Relaxed structures: amorphous SiO2/HfO2 with an oxide layer of 75% Al and 25% Ra

Each slab has the added oxide between SiO2 below and HfO2 above. Learned potentials melted, quenched and relaxed it. DFT then relaxed only its middle, for up to 12 steps.

A slab (Al6Hf24O107Ra2Si24), relaxed in r2SCAN:
163
Lattice="10.5 0 0 0 10.5 0 0 0 29" pbc="T T F"
O 0.076 7.246 5.199
O 2.615 6.814 5.374
O 7.717 6.801 5.728
O 3.907 4.44 5.779
O 1.752 9.341 5.84
O 5.443 2.107 5.865
O 6.523 4.466 5.916
O 3.986 0.092 6.025
O 5.176 6.732 6.017
Si 1.427 7.761 5.95
Si 9.23 7.217 6.128
Si 3.738 6.014 6.207
O 6.92 10.473 6.211
Si 5.208 3.607 6.342
O 9.103 8.836 6.313
Si 5.449 0.635 6.545
Si 6.545 5.991 6.484
Si 2.524 10.424 6.772
O 1.488 1.186 6.998
Si 8.323 10.082 6.981
O 9.348 0.839 7.183
O 10.342 3.313 7.212
O 9.539 5.99 7.172
O 1.266 7.563 7.567
Si 0.108 1.765 7.692
O 3.376 6.123 7.792
O 5.057 3.62 7.958
Si 10.142 4.735 7.992
O 6.45 5.825 8.134
O 5.37 0.556 8.164
O 2.964 9.984 8.291
O 7.96 9.428 8.408
O 1.083 5.178 8.603
Si 2.001 6.512 8.563
Si 5.653 4.68 9.022
Si 4.172 0.146 9.17
O 9.158 4.261 9.186
O 0.104 1.962 9.315
O 4.39 5.271 9.889
Si 8.329 8.937 9.927
O 3.739 1.441 10.018
O 2.236 7.259 9.952
Si 9.641 3.019 10.139
O 6.547 4.048 10.225
O 4.658 9.542 10.239
O 9.344 7.754 10.402
O 8.311 2.204 10.6
O 9.021 10.236 10.595
O 6.957 8.453 10.681
Si 3.834 4.88 11.338
Si 5.871 9.479 11.298
O 6.645 0.385 11.402
Si 8.202 0.832 11.445
O 3.058 3.491 11.374
O 10.278 3.698 11.43
Si 3.742 2.027 11.527
Si 2.15 7.246 11.554
Si 6.28 3.693 11.787
O 5.288 2.43 11.989
Si 9.626 7.496 12.032
O 2.93 5.938 12.071
O 0.684 7.093 12.096
O 5.247 4.95 12.278
O 2.913 8.464 12.255
O 2.953 1.078 12.528
O 8.858 6.169 12.54
Al 9.274 4.486 12.581
O 7.552 3.781 12.781
O 5.347 9.105 12.782
O 8.746 0.982 12.932
O 9.445 8.752 13.032
Si 3.998 8.498 13.48
Al 9.463 10.261 13.948
Al 2.334 0.429 14.004
Al 4.856 5.446 14.043
O 9.76 3.837 14.131
O 4.469 7.124 14.156
O 0.575 0.696 14.432
O 3.808 4.145 14.353
O 3.211 9.441 14.547
O 6.255 5.129 15.01
Hf 7.68 3.708 15.053
O 3.221 1.225 15.274
O 8.423 9.943 15.332
Hf 0.132 2.625 15.394
O 6.095 2.351 15.491
O 8.736 2.029 15.771
Hf 4.05 2.933 15.801
Ra 7.195 7.508 15.827
O 1.924 3.375 16.038
O 5.532 9.971 16.127
Hf 7.133 0.672 16.217
O 8.699 4.801 16.269
Al 3.829 10.423 16.366
O 2.257 9.921 17.23
O 0.008 3.042 17.468
O 3.917 3.953 17.548
O 4.202 1.207 17.667
O 7.132 3.378 17.933
O 4.643 6.412 17.9
Hf 1.831 4.099 17.966
O 0.368 5.546 18.025
O 7.551 0.698 18.161
Hf 8.992 4.364 18.245
O 7.232 8.632 18.214
O 7.439 5.892 18.25
Hf 5.652 4.732 18.394
O 4.253 9.018 18.544
Si 2.704 9.446 18.691
Ra 10.446 0.76 18.775
Al 5.919 9.45 19.002
O 2.075 8.063 19.25
O 2.103 2.68 19.275
Hf 3.842 1.761 19.522
Hf 7.124 2.038 19.549
O 8.94 2.791 19.649
Hf 0.485 6.745 19.628
Hf 4.106 7.074 19.632
Hf 7.713 7.288 19.646
O 9.566 8.169 19.589
O 5.366 3.045 19.724
O 2.49 0.055 19.878
O 2.302 5.567 19.919
O 5.692 0.39 20.026
O 9.25 5.564 20.05
O 5.533 5.562 20.152
O 5.832 8.118 20.21
O 0.465 1.412 21.723
O 3.955 1.411 21.722
O 7.461 1.407 21.72
O 0.468 6.659 21.704
O 3.951 6.66 21.705
O 7.461 6.653 21.702
O 0.463 4.13 21.915
O 3.963 4.13 21.916
O 7.463 4.125 21.906
O 0.466 9.384 21.905
O 3.961 9.384 21.906
O 7.463 9.38 21.899
Hf 2.213 0.003 22.203
Hf 2.212 5.247 22.194
Hf 5.713 5.241 22.189
Hf 9.213 5.241 22.189
Hf 5.713 10.497 22.198
Hf 9.214 10.497 22.198
Hf 0.463 2.66 23.31
Hf 3.963 2.661 23.309
Hf 7.463 2.658 23.306
Hf 0.465 7.907 23.29
Hf 3.961 7.909 23.291
Hf 7.463 7.906 23.285
O 2.212 1.365 23.685
O 5.713 1.362 23.675
O 9.213 1.36 23.678
O 2.213 3.809 23.728
O 5.716 3.807 23.728
O 9.209 3.805 23.727
O 2.211 6.614 23.669
O 5.711 6.613 23.656
O 9.214 6.61 23.657
O 2.213 9.057 23.722
O 5.715 9.053 23.717
O 9.212 9.05 23.715

A slab (Al6Hf24O107Ra2Si24), relaxed in r2SCAN:
163
Lattice="10.5 0 0 0 10.5 0 0 0 29" pbc="T T F"
O 1.272 0.677 5.348
O 3.287 2.171 5.315
O 3.533 9.895 5.259
O 3.229 7.18 5.609
O 9.991 2.781 5.702
O 2.45 4.68 5.826
Si 2.821 0.724 5.862
O 5.011 3.895 6.003
O 9.232 0.253 6.051
Si 0.002 1.269 6.109
O 7.404 2.807 6.159
Si 3.462 3.5 6.222
Si 3.416 8.642 6.29
Si 2.376 6.126 6.52
Si 8.826 3.444 6.63
O 8.62 5.064 6.729
O 0.836 6.633 6.682
Si 6.089 3.212 7.006
O 1.993 8.897 7.086
O 4.726 8.61 7.223
O 7.237 9.408 7.177
O 6.768 6.92 7.423
Si 8.752 9.887 7.351
O 3.221 0.674 7.469
O 9.786 8.64 7.523
Si 0.744 7.982 7.612
O 0.48 1.343 7.669
O 5.498 1.942 7.829
O 3.233 3.182 7.821
Si 7.53 5.58 7.845
Si 6.188 8.374 7.841
O 3.021 6.167 8.035
O 6.457 4.384 8.058
O 9.069 2.975 8.172
Si 3.953 1.817 8.37
O 8.807 0.345 8.67
Si 9.789 1.639 8.729
O 1.025 7.46 9.095
O 8.427 5.929 9.184
O 1.089 4.719 9.336
Si 1.945 6.128 9.326
O 6.202 8.524 9.435
O 3.689 1.491 9.923
O 0.056 2.131 10.05
Si 0.414 3.665 10.429
O 4.011 9.445 10.608
Si 9.024 5.814 10.687
Si 5.61 9.176 10.774
O 9.495 4.279 10.937
O 2.437 6.438 10.869
O 6.263 0.145 11.059
Si 3.365 0.369 11.089
O 10.363 6.605 11.182
O 1.837 0.194 11.49
O 1.562 3.519 11.55
O 7.945 6.459 11.661
Si 1.249 6.724 11.984
O 5.848 8.112 11.977
O 5.925 2.721 12.078
Si 5.853 1.097 12.345
O 4.207 0.807 12.447
O 5.729 5.487 12.351
Si 6.657 6.805 12.531
Al 0.632 10.011 12.528
O 9.57 0.174 12.573
O 1.132 8.145 12.798
O 3.779 4.008 12.937
Si 5.401 4.014 12.927
Si 2.184 4.073 12.914
O 1.572 5.596 13.153
O 6.758 0.596 13.567
Al 8.549 0.945 13.784
O 8.354 2.706 14.018
O 7.04 7.159 14.046
O 1.691 3.139 14.131
O 1.257 10.08 14.237
O 6.001 3.927 14.426
Al 0.87 8.327 14.697
Hf 2.118 1.305 14.819
O 9.906 7.396 14.995
Si 7.413 3.381 15.111
O 9.274 0.56 15.299
O 3.99 1.103 15.311
Al 8.171 7.229 15.394
Ra 5.003 8.741 15.52
O 8.197 4.586 15.888
O 2.084 8.024 15.889
Ra 0.659 4.898 16.229
O 6.737 2.372 16.276
O 7.975 8.789 16.278
O 1.373 1.745 16.478
Al 5.067 1.732 16.527
Al 9.257 9.983 16.559
O 7.03 6.648 16.718
O 0.202 9.506 17.48
O 5.706 0.439 17.551
O 4.059 2.696 17.664
O 3.972 7.421 17.715
Hf 7.808 5.066 17.917
Hf 2.121 8.348 17.935
O 8.931 3.159 17.977
O 9.197 6.65 17.951
O 3.063 10.296 18.083
O 8.43 10.393 18.127
Hf 7.584 8.08 18.229
Hf 2.227 1.766 18.267
Hf 7.391 1.682 18.38
O 1.355 6.513 18.376
O 1.305 3.564 18.62
O 6.5 3.687 18.645
O 6.695 6.361 19.121
O 5.986 8.797 19.158
Hf 4.778 6.937 19.45
Hf 4.696 10.331 19.39
O 0.727 1.242 19.486
Hf 10.068 10.125 19.468
Hf 10.134 3.107 19.564
Hf 4.808 3.245 19.55
Hf 10.348 6.844 19.584
O 0.892 8.631 19.729
O 6.012 1.47 19.811
O 9.215 4.984 19.925
O 3.973 5.057 19.915
O 8.821 8.399 19.926
O 8.76 1.534 20.027
O 3.483 1.628 19.995
O 3.591 8.551 20.032
O 4.789 6.773 21.648
O 4.788 3.271 21.652
O 10.041 3.266 21.668
O 10.04 6.768 21.668
O 4.787 10.274 21.651
O 10.039 10.264 21.665
O 2.263 3.271 21.85
O 2.26 6.771 21.845
O 2.26 10.268 21.846
O 7.514 3.274 21.856
O 7.516 6.776 21.857
O 7.513 10.278 21.858
Hf 3.38 1.521 22.133
Hf 3.379 5.023 22.132
Hf 3.379 8.521 22.13
Hf 8.631 1.524 22.152
Hf 8.631 5.024 22.152
Hf 8.63 8.527 22.151
Hf 0.8 3.268 23.247
Hf 6.041 3.275 23.239
Hf 0.799 6.769 23.247
Hf 6.041 6.776 23.237
Hf 0.798 10.267 23.245
Hf 6.039 10.276 23.24
O 4.749 1.528 23.608
O 10.008 1.518 23.621
O 4.748 5.028 23.606
O 10.003 5.017 23.625
O 4.748 8.526 23.604
O 10.004 8.524 23.624
O 1.95 1.518 23.664
O 7.191 1.528 23.674
O 1.946 5.022 23.664
O 7.188 5.026 23.669
O 1.947 8.516 23.665
O 7.188 8.527 23.67

A slab (Al6Hf24O107Ra2Si24), relaxed in r2SCAN:
163
Lattice="10.5 0 0 0 10.5 0 0 0 29" pbc="T T F"
O 6.418 1.572 5.378
O 6.151 4.342 5.404
O 4.098 6.416 5.379
O 1.29 6.825 5.423
O 9.166 7.465 5.523
O 8.534 3.008 5.551
O 7.341 9.453 5.684
O 0.769 2.7 5.949
Si 6.956 3.012 5.947
O 4.811 10.078 5.943
O 10.021 4.987 6.012
Si 5.498 5.743 6.011
O 6.619 6.899 5.955
Si 6.309 0.128 6.137
Si 2.75 7.057 6.118
Si 10.364 6.546 6.153
Si 7.791 7.989 6.238
O 2.774 8.665 6.349
O 2.642 0.963 6.408
Si 9.867 3.431 6.358
Si 3.431 10.082 6.771
Si 2.055 2.389 6.906
O 3.116 3.634 6.926
O 5.06 5.32 7.517
O 2.64 6.227 7.512
O 6.863 2.955 7.58
O 6.517 0.387 7.722
O 10.346 6.828 7.764
O 8.091 8.083 7.845
O 9.66 3.035 7.933
Si 3.524 4.917 7.87
O 3.594 10.123 8.378
O 1.585 2.335 8.464
Si 6.589 1.735 8.607
Si 9.029 7.041 8.684
O 8.13 5.674 8.858
Si 0.196 2.846 9.174
O 3.298 4.62 9.415
O 5.222 1.987 9.45
O 7.668 1.407 9.818
O 1.437 9.85 9.869
Si 3.062 9.872 9.875
O 10.384 1.603 10.094
O 9.485 7.572 10.117
O 0.074 4.103 10.209
O 5.82 4.623 10.158
Si 7.203 5.442 10.164
O 6.723 6.969 10.43
O 3.63 8.429 10.406
Si 0.362 0.211 10.713
Si 4.286 4.622 10.68
O 9.389 10 10.666
O 3.514 0.603 10.82
Si 7.992 0.271 10.936
O 6.87 9.584 10.899
Si 4.639 1.763 10.968
O 8.143 4.68 11.24
O 4.036 3.223 11.457
Si 9.749 4.525 11.576
O 3.922 5.937 11.586
Si 6.783 8.111 11.556
Si 9.604 7.481 11.725
Si 3.932 7.589 11.759
O 10.21 6.024 11.982
O 5.687 1.313 12.07
O 0.836 0.493 12.213
O 8.127 7.765 12.419
O 5.41 7.886 12.361
O 0.079 8.49 12.504
O 8.212 0.709 12.556
O 9.973 3.634 12.866
O 2.969 8.015 12.946
Al 6.559 0.712 13.425
Al 1.382 8.007 13.599
Hf 10.049 0.098 13.66
O 6.538 9.576 13.979
O 1.288 6.407 14.223
Al 9.808 3.303 14.562
O 10.451 1.68 14.671
O 0.921 9.291 14.783
O 6.252 1.591 14.883
Ra 3.978 5.838 14.863
O 8.171 3.397 15.085
O 9.163 7.244 15.288
Hf 7.42 8.534 15.301
O 9.045 9.813 15.31
Al 0.097 6.128 15.445
Si 6.85 2.81 15.729
O 0.133 4.389 15.784
O 5.913 7.364 15.919
O 5.733 3.981 16.003
Al 10.227 8.561 15.999
O 0.859 7.228 16.628
Ra 1.004 0.779 16.928
O 7.079 9.318 17.244
O 7.021 2.234 17.315
O 9.673 2.462 17.723
O 4.292 5.846 17.688
O 10.026 8.994 17.744
O 4.545 9.399 17.777
O 4.565 2.164 17.856
Hf 0.227 4.146 17.933
O 9.555 5.89 17.889
Hf 5.842 7.606 17.914
Hf 5.857 0.523 17.997
Hf 5.67 4.107 18.046
O 6.789 5.793 17.99
O 1.909 3.062 18.195
Al 0.475 7.223 18.392
O 1.386 5.603 18.815
O 2.083 7.906 19.014
O 2.225 0.484 19.198
O 7.343 0.488 19.282
Hf 3.251 2.203 19.345
Hf 8.521 2.237 19.296
Hf 3.212 6.028 19.337
O 7.36 7.757 19.348
Hf 8.713 9.335 19.255
O 7.188 3.853 19.431
Hf 8.273 5.813 19.366
Hf 3.329 9.376 19.397
O 4.296 4.133 19.716
O 4.736 0.552 19.816
O 9.777 0.56 19.828
O 9.757 4.037 19.799
O 9.883 7.544 19.847
O 4.595 7.574 19.768
O 3.416 2.32 21.458
O 8.665 2.32 21.461
O 3.416 5.822 21.458
O 8.665 5.821 21.46
O 3.416 9.32 21.457
O 8.666 9.318 21.459
O 0.693 2.317 21.66
O 5.944 2.319 21.656
O 0.693 5.817 21.658
O 5.944 5.818 21.655
O 0.694 9.317 21.657
O 5.944 9.319 21.654
Hf 4.833 0.57 21.942
Hf 10.083 0.565 21.945
Hf 4.832 4.07 21.941
Hf 10.081 4.066 21.946
Hf 4.832 7.569 21.94
Hf 10.081 7.566 21.945
Hf 2.169 2.316 23.045
Hf 7.418 2.318 23.045
Hf 2.169 5.816 23.045
Hf 7.418 5.818 23.045
Hf 2.17 9.315 23.044
Hf 7.417 9.318 23.044
O 3.466 0.568 23.414
O 8.715 0.567 23.418
O 3.464 4.069 23.413
O 8.714 4.07 23.419
O 3.465 7.569 23.416
O 8.714 7.569 23.42
O 1.024 0.565 23.47
O 6.273 0.569 23.467
O 1.024 4.067 23.473
O 6.273 4.07 23.469
O 1.025 7.566 23.47
O 6.274 7.569 23.467

A slab (Al6Hf24O107Ra2Si24), relaxed in r2SCAN:
163
Lattice="10.5 0 0 0 10.5 0 0 0 29" pbc="T T F"
O 2.559 4.74 5.293
O 4.433 6.752 5.307
O 5.259 4.156 5.363
O 10.474 4.151 5.63
Si 4.066 5.213 5.741
O 2.59 8.597 5.74
O 5.955 1.586 5.848
O 5.133 9.379 5.803
O 7.864 3.404 6.041
O 10.284 9.016 6.018
Si 4.122 8.143 6.146
Si 6.244 3.152 6.227
Si 1.242 4.993 6.245
O 0.971 6.608 6.276
O 7.634 10.082 6.304
Si 1.165 8.214 6.447
Si 6.064 0.06 6.461
Si 9.262 3.897 6.705
Si 8.955 9.348 6.944
O 3.843 5.244 7.34
O 9.126 5.378 7.347
O 8.441 7.936 7.517
O 4.256 7.725 7.744
O 5.896 3.523 7.773
O 1.379 4.453 7.797
O 9.848 2.943 7.92
O 5.434 0.229 7.961
O 1.408 8.662 7.981
O 6.817 6.023 8.121
Si 8.358 6.497 8.197
O 9.446 10.3 8.158
Si 3.867 6.323 8.534
Si 6.134 4.733 8.835
Si 0.545 3.571 8.894
O 2.533 6.644 9.333
Si 5.773 0.456 9.515
O 4.853 5.504 9.523
Si 1.669 8.012 9.48
O 7.359 0.301 9.589
Si 8.93 0.068 9.677
O 1.443 2.53 9.709
O 8.709 6.473 9.783
O 0.004 4.638 9.952
O 5.421 1.909 10.113
O 6.884 4.065 10.114
O 9.74 1.361 10.213
O 0.47 7.342 10.378
O 2.443 9.116 10.381
O 4.986 9.881 10.404
Si 10.036 6.027 10.595
O 9.15 9.434 10.792
Si 0.567 1.905 10.902
Si 6.332 2.856 11.079
Si 3.855 9.116 11.237
O 4.273 7.598 11.442
O 1.436 0.792 11.671
O 7.582 2.091 11.731
O 2.898 4.697 11.844
O 0.114 2.924 12.101
Al 3.326 6.341 12.141
O 9.846 5.551 12.184
O 5.454 3.288 12.342
Al 8.949 9.407 12.478
O 3.709 9.851 12.72
Al 4.107 4.113 12.904
O 2.001 7.162 12.929
Si 10.188 4.192 13.031
O 10.476 8.894 13.218
O 9.276 0.568 13.269
Al 8.16 2.001 13.314
O 7.753 8.503 13.274
Hf 0.81 0.421 13.422
O 4.568 5.768 13.417
O 8.954 3.533 13.944
Si 1.19 8.076 13.89
O 0.905 4.438 14.098
Si 3.879 9.605 14.341
O 5.643 9.645 14.343
O 1.976 9.514 14.399
O 3.464 3.481 14.492
O 1.339 1.863 14.592
Si 6.97 8.671 14.641
O 7.147 1.845 14.736
Si 1.856 3.36 14.834
Al 4.922 6.63 14.829
O 3.824 8.043 14.95
O 6.467 7.258 15.264
O 0.838 7.406 15.329
O 3.916 0.219 15.565
O 7.652 9.634 15.762
Hf 6.068 0.564 15.951
Hf 8.191 3.176 16.166
O 4.046 5.9 16.207
O 1.95 3.629 16.441
Hf 2.475 7.296 16.422
O 6.192 4.072 16.511
Hf 4.252 3.795 16.57
O 9.896 2.189 16.717
Ra 10.034 9.953 17.045
O 4.738 1.911 17.129
O 8.925 4.719 17.089
O 7.3 1.685 17.302
Al 0.864 2.681 17.536
O 2.477 8.947 17.492
O 5.546 9.969 17.615
Hf 3.54 0.286 17.901
O 1.808 1.254 17.955
O 2.127 6.441 18.136
Ra 6.166 6.396 18.235
O 9.485 6.97 18.195
O 3.901 4.079 18.524
Hf 6.284 2.423 18.873
O 0.641 3.837 18.883
Hf 9.317 5.044 18.984
O 7.539 3.864 19.175
O 7.605 8.873 19.289
Hf 2.357 4.934 19.511
O 3.972 9.159 19.52
O 4.578 1.139 19.607
Hf 2.319 8.043 19.575
O 0.55 8.971 19.555
Hf 5.95 9.908 19.608
Hf 9.28 7.984 19.816
O 7.212 1.016 19.945
O 0.659 6.246 20.121
O 8.011 6.305 20.099
O 3.706 6.395 20.067
O 2.341 4.833 21.669
O 5.842 4.833 21.669
O 9.343 4.833 21.668
O 2.342 10.082 21.67
O 5.841 10.083 21.67
O 9.344 10.082 21.671
O 2.342 2.108 21.862
O 5.842 2.108 21.864
O 9.34 2.108 21.862
O 2.341 7.36 21.86
O 5.842 7.359 21.864
O 9.341 7.359 21.862
Hf 0.59 0.993 22.152
Hf 4.091 0.993 22.153
Hf 7.591 0.994 22.153
Hf 0.591 6.244 22.151
Hf 4.091 6.244 22.151
Hf 7.591 6.244 22.151
Hf 2.342 3.579 23.252
Hf 5.842 3.58 23.252
Hf 9.342 3.58 23.252
Hf 2.342 8.829 23.253
Hf 5.843 8.83 23.254
Hf 9.343 8.829 23.254
O 0.591 4.874 23.625
O 4.091 4.874 23.625
O 7.593 4.873 23.625
O 0.592 10.124 23.627
O 4.092 10.123 23.628
O 7.591 10.122 23.627
O 0.591 2.432 23.675
O 4.092 2.432 23.678
O 7.591 2.431 23.68
O 0.592 7.681 23.677
O 4.091 7.682 23.677
O 7.592 7.681 23.679

A slab (Al6Hf24O107Ra2Si24), relaxed in r2SCAN:
163
Lattice="10.5 0 0 0 10.5 0 0 0 29" pbc="T T F"
O 8.712 0.802 5.403
O 0.924 1.578 5.517
O 3.571 0.845 5.57
O 9.361 3.34 5.645
O 3.072 6.178 5.559
O 2.744 3.464 5.658
O 8.337 8.736 5.844
O 6.132 10.405 5.801
Si 9.87 1.815 5.982
O 0.664 5.128 5.966
O 4.128 8.732 6.028
Si 2.43 1.911 6.087
O 8.807 6.131 6.054
Si 7.721 10.218 6.146
Si 2.249 4.91 6.207
Si 4.583 10.281 6.328
Si 9.651 4.77 6.388
Si 3.612 7.319 6.615
Si 8.448 7.494 6.884
O 4.711 6.505 7.493
O 9.931 1.533 7.586
O 7.008 7.413 7.578
O 2.352 7.602 7.624
O 2.51 1.845 7.714
O 2.392 4.998 7.832
O 7.852 10.403 7.759
O 4.439 0.126 7.931
O 9.295 4.494 7.961
O 9.434 7.773 8.162
O 7.606 2.42 8.255
O 6.715 4.896 8.343
Si 8.604 1.15 8.44
Si 6.062 6.389 8.353
Si 3.667 1.329 8.732
Si 7.96 3.932 8.713
Si 2.115 6.365 8.663
O 4.771 2.489 9.108
O 0.669 6.394 9.336
Si 9.944 7.385 9.608
O 5.804 6.853 9.836
O 9.07 0.708 9.925
O 3.043 6.437 9.991
O 2.774 1.045 10.073
O 8.479 3.975 10.211
O 10.306 8.793 10.261
O 8.931 6.551 10.548
Si 5.232 2.394 10.778
Si 9.845 10.182 10.913
O 5.287 0.773 11.05
Si 9.06 5.078 11.208
O 4.65 8.807 11.224
Si 5.49 7.433 11.268
O 6.652 2.853 11.368
O 0.712 0.28 11.487
Si 2.112 1.055 11.555
O 0.008 4.663 11.637
Si 2.88 6.47 11.594
O 4.201 3.149 11.765
O 4.479 6.369 12.062
O 6.831 7.509 12.093
Si 4.66 10.195 12.053
O 8.89 9.878 12.182
O 2.51 5.038 12.292
O 2.127 7.678 12.258
O 1.689 2.357 12.416
O 3.175 0.215 12.493
O 8.094 4.985 12.527
Al 1.134 3.974 12.672
Al 7.065 3.518 12.903
Al 4.109 4.399 13
O 5.536 9.99 13.418
O 5.8 4.659 13.555
O 10.305 8.029 13.623
Si 9.228 9.18 13.602
Hf 6.978 6.343 13.717
Al 1.526 7.877 13.89
O 7.805 8.552 14.149
O 7.771 2.82 14.325
O 0.735 4.114 14.422
Si 6.258 9.033 14.497
O 3.326 4.185 14.608
O 5.609 7.566 14.7
O 9.58 10.348 14.677
O 1.913 6.479 14.861
O 2.186 9.142 14.927
Ra 1.593 1.392 15.219
Si 1.983 4.919 15.199
O 7.988 5.738 15.293
Hf 8.603 3.89 15.821
O 6.481 9.909 15.855
Hf 8.535 0.543 16.189
O 9.559 2.15 16.215
Al 2.579 8.824 16.561
O 1.824 4.772 16.816
Ra 5.686 6.002 17.035
O 7.218 3.597 17.213
O 4.179 8.392 17.261
O 1.926 10.268 17.447
O 9.645 4.632 17.502
O 1.825 7.669 17.664
O 9.7 10.474 17.659
O 4.485 0.871 17.779
O 4.47 3.869 17.776
Hf 5.631 9.669 17.827
O 7.163 0.752 17.871
O 9.93 7.738 17.95
Hf 0.594 5.987 17.988
Hf 5.799 2.434 18.25
Al 0.459 9.276 18.412
O 7.032 8.507 18.503
O 2.106 2.369 19.041
O 7.41 5.819 19.09
Hf 2.953 0.592 19.226
Hf 8.521 4.182 19.195
Hf 3.165 4.036 19.258
Hf 8.492 7.499 19.337
Hf 3.187 7.634 19.33
Hf 8.69 0.87 19.351
O 1.998 5.774 19.379
O 7.288 2.54 19.614
O 9.814 2.408 19.7
O 4.462 6.093 19.671
O 1.827 9.341 19.686
O 4.521 9.427 19.663
O 9.877 5.838 19.763
O 9.63 9.468 19.827
O 4.548 2.425 19.85
O 3.354 0.679 21.41
O 8.606 0.674 21.408
O 3.354 4.167 21.401
O 8.609 4.185 21.4
O 3.36 7.656 21.407
O 8.612 7.684 21.399
O 0.632 0.675 21.615
O 5.878 0.677 21.604
O 0.631 4.178 21.602
O 5.883 4.176 21.588
O 0.639 7.679 21.599
O 5.885 7.672 21.59
Hf 4.763 2.428 21.89
Hf 10.02 2.428 21.893
Hf 4.763 5.922 21.885
Hf 10.019 5.931 21.886
Hf 4.771 9.422 21.888
Hf 10.019 9.425 21.898
Hf 2.104 0.674 22.998
Hf 7.351 0.678 22.989
Hf 2.103 4.174 22.989
Hf 7.348 4.18 22.981
Hf 2.103 7.67 22.991
Hf 7.353 7.676 22.981
O 0.952 2.429 23.423
O 3.393 2.427 23.367
O 6.2 2.433 23.414
O 8.639 2.434 23.355
O 0.95 5.928 23.419
O 3.393 5.913 23.361
O 6.198 5.927 23.41
O 8.64 5.935 23.352
O 0.955 9.42 23.428
O 3.395 9.418 23.355
O 6.204 9.424 23.412
O 8.643 9.427 23.364

A slab (Al6Hf24O107Ra2Si24), relaxed in r2SCAN:
163
Lattice="10.5 0 0 0 10.5 0 0 0 29" pbc="T T F"
O 4.519 5.859 5.312
O 4.384 8.617 5.414
O 6.736 7.377 5.451
O 4.951 3.143 5.647
O 5.227 0.574 5.849
O 8.844 5.83 5.79
Si 5.155 7.275 5.835
O 8.979 3.137 5.988
O 2.621 10.382 6.101
O 0.638 4.596 6.246
Si 4.517 4.554 6.303
Si 4.161 9.939 6.321
Si 8.043 7.101 6.386
O 9.036 8.365 6.448
O 8.569 0.456 6.495
Si 9.541 4.578 6.505
O 1.422 2.11 6.556
Si 5.426 1.963 6.664
Si 8.461 1.982 7.01
O 3.075 4.313 6.997
Si 1.598 0.597 7.137
Si 1.624 3.633 7.11
O 6.899 2.22 7.229
Si 9.264 9.726 7.285
O 0.322 10.137 7.329
O 5.689 4.797 7.41
O 5.017 7.252 7.462
O 7.51 6.721 7.884
O 4.508 1.939 8.018
O 4.37 9.854 7.96
O 9.303 4.631 8.139
Si 6.006 6.187 8.183
O 9.339 2.092 8.392
O 2.257 0.732 8.615
O 1.1 3.578 8.664
Si 3.866 0.668 8.801
O 8.564 9.489 8.752
Si 10.008 3.449 9.024
O 5.871 5.848 9.761
Si 9.187 9.21 10.229
O 9.987 7.782 10.326
O 3.986 1.054 10.36
O 5.134 3.368 10.533
O 9.957 3.606 10.634
O 10.178 10.453 10.586
Si 6.016 4.671 10.877
Si 3.891 2.52 11.09
O 2.737 3.665 11.109
O 7.46 4.092 11.113
O 7.889 9.298 11.192
O 0.976 5.556 11.339
Si 0.38 7.073 11.539
O 1 2.118 11.636
Si 1.198 3.851 11.651
O 1.594 8.17 11.82
Si 10.453 0.923 11.861
Al 8.739 3.34 11.914
O 5.921 7.864 12.198
O 9.033 1.626 12.309
O 5.492 5.268 12.321
O 5.745 10.46 12.333
Si 6.806 9.213 12.368
O 4.074 1.984 12.64
O 9.901 7.119 12.822
O 3.155 9.933 13.04
O 0.554 10.419 13.009
Si 4.415 0.437 13.132
Si 1.685 9.216 13.073
Si 5.868 6.598 13.21
O 1.163 3.922 13.371
O 9.085 4.124 13.405
O 7.531 9.259 13.816
O 7.243 6.479 14.028
O 4.664 6.7 14.286
Si 10.361 4.178 14.359
Al 10.396 7.422 14.425
O 1.345 8.382 14.417
Ra 4.257 3.915 14.598
O 4.814 0.698 14.675
Ra 8.062 1.212 14.93
O 0.274 5.7 15.025
Al 7.622 7.903 14.963
O 9.271 8.026 15.629
O 10.145 3.226 15.658
O 6.29 2.97 15.841
Al 4.488 7.502 15.857
O 6.218 8.101 16
O 3.556 9.097 16.146
Al 4.335 0.185 16.249
O 2.946 6.529 16.204
Al 1.403 5.857 16.349
O 3.863 1.567 17.286
O 1.345 4.47 17.421
O 5.484 10.245 17.471
O 8.227 1.895 17.622
O 8.178 4.431 17.577
O 0.824 7.005 17.56
O 0.953 9.553 17.611
O 8.116 9.7 17.605
Hf 6.52 3.281 17.712
O 4.512 4.23 17.652
O 1.093 1.937 17.811
Hf 9.858 3.16 17.786
O 8.058 7.162 17.846
O 4.638 7.322 17.765
Hf 2.574 8.325 17.777
Hf 9.703 8.442 17.911
Hf 2.817 3.113 18.142
Hf 6.447 8.466 18.072
O 2.982 9.864 19.071
Hf 1.062 0.462 19.174
Hf 4.7 0.539 19.2
Hf 8.1 0.549 19.19
Hf 8.11 5.73 19.201
Hf 4.606 5.761 19.171
O 9.952 4.585 19.297
O 6.342 4.702 19.312
Hf 1.087 5.753 19.288
O 6.249 1.954 19.427
O 9.807 9.872 19.445
O 2.715 7.171 19.541
O 9.82 1.899 19.63
O 2.821 4.623 19.551
O 9.902 7.167 19.643
O 2.926 1.871 19.717
O 6.301 7.142 19.693
O 6.391 9.861 19.66
O 1.097 0.767 21.325
O 4.59 0.765 21.326
O 8.084 0.765 21.327
O 1.094 6.024 21.3
O 4.587 6.019 21.304
O 8.085 6.02 21.301
O 1.094 3.294 21.51
O 4.589 3.292 21.52
O 8.09 3.291 21.515
O 4.599 8.548 21.501
O 8.094 8.549 21.499
O 1.096 8.55 21.498
Hf 2.841 2.176 21.812
Hf 6.339 2.178 21.813
Hf 9.842 2.179 21.808
Hf 2.845 7.431 21.78
Hf 6.344 7.43 21.782
Hf 9.845 7.434 21.778
Hf 1.093 4.772 22.889
Hf 4.59 4.772 22.896
Hf 8.091 4.772 22.891
Hf 1.097 10.01 22.902
Hf 4.596 10.01 22.905
Hf 8.094 10.009 22.904
O 2.843 0.804 23.287
O 6.339 0.806 23.288
O 9.843 0.805 23.277
O 2.838 3.621 23.332
O 6.341 3.624 23.331
O 9.844 3.624 23.325
O 2.839 6.064 23.257
O 6.339 6.064 23.259
O 9.841 6.064 23.25
O 2.847 8.86 23.316
O 6.348 8.861 23.322
O 9.846 8.861 23.316
